Relaxed structures from a DFT study of SiBr3CH3 adsorbed on W(110)

They can include metastable forms and reference structures, such as a clean host or a free molecule. Learned potentials proposed many of the starting structures, and made any amorphous part.

A slab (Br3CH3SiW64), relaxed in rev-vdW-DF2 with the first 32 atoms held:
72
Lattice="10.9878 0 0 -3.6626 10.3594 0 0 0 25" pbc="T T F"
W 0 0 6
W 2.747 0 6
W 5.494 0 6
W 8.241 0 6
W -0.916 2.59 6
W 1.831 2.59 6
W 4.578 2.59 6
W 7.325 2.59 6
W -1.831 5.18 6
W 0.916 5.18 6
W 3.663 5.18 6
W 6.41 5.18 6
W -2.747 7.769 6
W 0 7.769 6
W 2.747 7.769 6
W 5.494 7.769 6
W 0.916 1.295 8.243
W 3.663 1.295 8.243
W 6.41 1.295 8.243
W 9.156 1.295 8.243
W 0 3.885 8.243
W 2.747 3.885 8.243
W 5.494 3.885 8.243
W 8.241 3.885 8.243
W -0.916 6.475 8.243
W 1.831 6.475 8.243
W 4.578 6.475 8.243
W 7.325 6.475 8.243
W -1.831 9.064 8.243
W 0.916 9.064 8.243
W 3.663 9.064 8.243
W 6.41 9.064 8.243
W 0 0 10.494
W 5.495 0.002 10.48
W 8.239 0 10.491
W -0.917 2.591 10.491
W 1.832 2.589 10.489
W 4.572 2.595 10.488
W 7.326 2.59 10.485
W 0.923 5.176 10.495
W 3.653 5.186 10.499
W 6.402 5.184 10.488
W 9.154 5.178 10.48
W -2.745 7.77 10.486
W 0.005 7.766 10.484
W 2.753 7.764 10.495
W 5.495 7.769 10.489
W -0.915 10.357 10.486
W 3.658 1.277 12.643
W -0.023 3.871 12.64
W 5.513 3.871 12.627
W -0.934 6.469 12.639
W 7.34 6.485 12.643
W 0.915 9.084 12.639
W 3.668 9.091 12.641
W 0.908 1.281 12.656
W 6.406 1.298 12.657
W 9.153 1.297 12.669
W 2.738 3.868 12.707
W 8.237 3.887 12.657
W 1.821 6.482 12.691
W 4.591 6.489 12.707
W -1.826 9.061 12.663
W 6.42 9.077 12.656
Br 2.824 3.523 15.5
Br 4.942 6.528 15.501
Br 1.336 6.817 15.474
Si 3.048 5.614 16.374
C 3.055 5.608 18.238
H 3.901 5.013 18.611
H 2.116 5.173 18.609
H 3.147 6.638 18.611

A slab (Br3CH3SiW64), relaxed in rev-vdW-DF2 with the first 32 atoms held:
72
Lattice="10.9878 0 0 -3.6626 10.3594 0 0 0 25" pbc="T T F"
W 0 0 6
W 2.747 0 6
W 5.494 0 6
W 8.241 0 6
W -0.916 2.59 6
W 1.831 2.59 6
W 4.578 2.59 6
W 7.325 2.59 6
W -1.831 5.18 6
W 0.916 5.18 6
W 3.663 5.18 6
W 6.41 5.18 6
W -2.747 7.769 6
W 0 7.769 6
W 2.747 7.769 6
W 5.494 7.769 6
W 0.916 1.295 8.243
W 3.663 1.295 8.243
W 6.41 1.295 8.243
W 9.156 1.295 8.243
W 0 3.885 8.243
W 2.747 3.885 8.243
W 5.494 3.885 8.243
W 8.241 3.885 8.243
W -0.916 6.475 8.243
W 1.831 6.475 8.243
W 4.578 6.475 8.243
W 7.325 6.475 8.243
W -1.831 9.064 8.243
W 0.916 9.064 8.243
W 3.663 9.064 8.243
W 6.41 9.064 8.243
W 0 0 10.491
W 2.74 0.003 10.49
W 5.494 0 10.482
W 8.239 0.001 10.49
W -0.908 2.585 10.493
W 1.833 2.588 10.489
W 4.573 2.596 10.49
W 7.325 2.59 10.483
W -1.831 5.179 10.483
W 0.923 5.174 10.493
W 3.662 5.179 10.491
W 6.412 5.18 10.489
W -2.746 7.768 10.489
W 0 7.77 10.483
W 2.745 7.771 10.49
W 5.494 7.769 10.492
W 3.676 1.285 12.63
W 9.137 1.285 12.645
W -0.018 3.897 12.632
W 5.513 3.89 12.647
W 1.834 6.496 12.646
W -1.829 9.045 12.647
W 0.915 1.286 12.716
W 6.406 1.296 12.658
W 2.755 3.889 12.716
W 8.242 3.881 12.657
W -0.911 6.475 12.657
W 4.588 6.487 12.655
W 7.329 6.472 12.66
W 0.914 9.067 12.658
W 3.657 9.068 12.662
W 6.401 9.052 12.655
H 4.2 0.907 15.463
Br 0.625 1.184 15.487
Br 2.764 4.194 15.485
C 3.897 1.123 16.503
Si 2.389 2.196 16.545
H 3.683 0.172 17.013
H 4.726 1.637 17.013
Br 1.761 2.644 18.63

A slab (Br3CH3SiW64), relaxed in rev-vdW-DF2 with the first 32 atoms held:
72
Lattice="10.9878 0 0 -3.6626 10.3594 0 0 0 25" pbc="T T F"
W 0 0 6
W 2.747 0 6
W 5.494 0 6
W 8.241 0 6
W -0.916 2.59 6
W 1.831 2.59 6
W 4.578 2.59 6
W 7.325 2.59 6
W -1.831 5.18 6
W 0.916 5.18 6
W 3.663 5.18 6
W 6.41 5.18 6
W -2.747 7.769 6
W 0 7.769 6
W 2.747 7.769 6
W 5.494 7.769 6
W 0.916 1.295 8.243
W 3.663 1.295 8.243
W 6.41 1.295 8.243
W 9.156 1.295 8.243
W 0 3.885 8.243
W 2.747 3.885 8.243
W 5.494 3.885 8.243
W 8.241 3.885 8.243
W -0.916 6.475 8.243
W 1.831 6.475 8.243
W 4.578 6.475 8.243
W 7.325 6.475 8.243
W -1.831 9.064 8.243
W 0.916 9.064 8.243
W 3.663 9.064 8.243
W 6.41 9.064 8.243
W 2.748 0.002 10.487
W 5.497 -0.001 10.487
W -0.917 2.59 10.485
W 1.83 2.592 10.491
W 4.578 2.589 10.491
W 7.327 2.588 10.489
W 0.915 5.181 10.484
W 3.658 5.179 10.486
W 6.41 5.176 10.49
W 9.149 5.184 10.492
W -0.004 7.773 10.485
W 2.744 7.771 10.479
W 5.497 7.77 10.494
W 8.236 7.768 10.495
W -3.656 10.356 10.496
W 4.586 10.356 10.489
W 0.92 1.324 12.648
W 3.679 1.318 12.646
W 4.538 6.45 12.625
W -0.91 6.465 12.641
W 0.942 9.067 12.644
W 6.419 1.297 12.66
W 9.16 1.297 12.66
W -0.004 3.888 12.66
W 2.742 3.887 12.664
W 5.491 3.875 12.66
W 8.239 3.883 12.662
W 7.347 6.449 12.693
W 1.816 6.476 12.659
W -1.806 9.084 12.689
W 3.65 9.058 12.656
W 6.379 9.078 12.677
Br 6.488 7.514 15.094
Br -1.425 9.447 15.424
H -1.295 5.893 15.65
Si -2.595 7.799 16.519
C -1.617 6.225 16.65
H 8.747 5.437 17.1
H -0.733 6.397 17.283
Br 7.739 8.526 18.523

A slab (Br3CH3SiW64), relaxed in rev-vdW-DF2 with the first 32 atoms held:
72
Lattice="10.9878 0 0 -3.6626 10.3594 0 0 0 25" pbc="T T F"
W 0 0 6
W 2.747 0 6
W 5.494 0 6
W 8.241 0 6
W -0.916 2.59 6
W 1.831 2.59 6
W 4.578 2.59 6
W 7.325 2.59 6
W -1.831 5.18 6
W 0.916 5.18 6
W 3.663 5.18 6
W 6.41 5.18 6
W -2.747 7.769 6
W 0 7.769 6
W 2.747 7.769 6
W 5.494 7.769 6
W 0.916 1.295 8.243
W 3.663 1.295 8.243
W 6.41 1.295 8.243
W 9.156 1.295 8.243
W 0 3.885 8.243
W 2.747 3.885 8.243
W 5.494 3.885 8.243
W 8.241 3.885 8.243
W -0.916 6.475 8.243
W 1.831 6.475 8.243
W 4.578 6.475 8.243
W 7.325 6.475 8.243
W -1.831 9.064 8.243
W 0.916 9.064 8.243
W 3.663 9.064 8.243
W 6.41 9.064 8.243
W 0.001 0.001 10.493
W 5.493 0.003 10.483
W 1.832 2.589 10.487
W 4.573 2.595 10.488
W 7.325 2.589 10.488
W 10.07 2.591 10.487
W -1.832 5.181 10.485
W 0.925 5.175 10.494
W 3.652 5.183 10.498
W 6.411 5.18 10.485
W -2.747 7.771 10.488
W 0.007 7.763 10.488
W 2.745 7.77 10.489
W 5.495 7.768 10.49
W -0.915 10.356 10.482
W 4.577 10.358 10.492
W 0.909 1.282 12.648
W 3.664 1.276 12.64
W -0.016 3.869 12.639
W 5.512 3.891 12.642
W -0.931 6.469 12.64
W 4.601 6.489 12.64
W 0.917 9.08 12.642
W 3.672 9.082 12.648
W 6.41 1.301 12.66
W 9.154 1.297 12.666
W 2.737 3.872 12.709
W 8.241 3.883 12.66
W 1.835 6.489 12.719
W 7.33 6.477 12.659
W -1.829 9.06 12.657
W 6.413 9.067 12.667
Br 3.146 3.518 15.467
H -0.404 4.175 15.457
Br 1.874 6.908 15.485
C -0.053 4.251 16.501
Si 1.681 4.897 16.565
H -0.097 3.255 16.966
H -0.719 4.94 17.043
Br 2.381 5.154 18.66

A slab (Br3CH3SiW64), relaxed in rev-vdW-DF2 with the first 32 atoms held:
72
Lattice="10.9878 0 0 -3.6626 10.3594 0 0 0 25" pbc="T T F"
W 0 0 6
W 2.747 0 6
W 5.494 0 6
W 8.241 0 6
W -0.916 2.59 6
W 1.831 2.59 6
W 4.578 2.59 6
W 7.325 2.59 6
W -1.831 5.18 6
W 0.916 5.18 6
W 3.663 5.18 6
W 6.41 5.18 6
W -2.747 7.769 6
W 0 7.769 6
W 2.747 7.769 6
W 5.494 7.769 6
W 0.916 1.295 8.243
W 3.663 1.295 8.243
W 6.41 1.295 8.243
W 9.156 1.295 8.243
W 0 3.885 8.243
W 2.747 3.885 8.243
W 5.494 3.885 8.243
W 8.241 3.885 8.243
W -0.916 6.475 8.243
W 1.831 6.475 8.243
W 4.578 6.475 8.243
W 7.325 6.475 8.243
W -1.831 9.064 8.243
W 0.916 9.064 8.243
W 3.663 9.064 8.243
W 6.41 9.064 8.243
W 2.748 -0.001 10.487
W 5.497 0.001 10.482
W -0.917 2.59 10.485
W 1.83 2.591 10.487
W 4.577 2.588 10.493
W 7.324 2.589 10.488
W -1.831 5.178 10.485
W 0.916 5.18 10.488
W 3.664 5.182 10.492
W 6.411 5.179 10.49
W -0.006 7.773 10.488
W 2.744 7.769 10.483
W 5.493 7.771 10.489
W 8.234 7.778 10.498
W -3.655 10.351 10.494
W 4.587 10.355 10.489
W 0.925 1.315 12.639
W 3.673 1.306 12.648
W 9.156 1.311 12.64
W 7.319 6.448 12.64
W -0.916 6.455 12.642
W 4.565 6.461 12.648
W 0.934 9.069 12.639
W 3.649 9.058 12.642
W 6.415 1.294 12.657
W 0.002 3.885 12.66
W 2.745 3.886 12.666
W 5.493 3.88 12.667
W 8.24 3.88 12.659
W 1.826 6.472 12.66
W -1.822 9.079 12.709
W 6.398 9.057 12.719
H 0.535 1.578 15.465
Br -1.35 8.799 15.465
Br 6.017 8.891 15.487
C 0.578 1.219 16.508
Si -3.131 9.728 16.567
H 1.506 1.582 16.973
H -0.289 1.624 17.052
Br -3.145 8.977 18.66
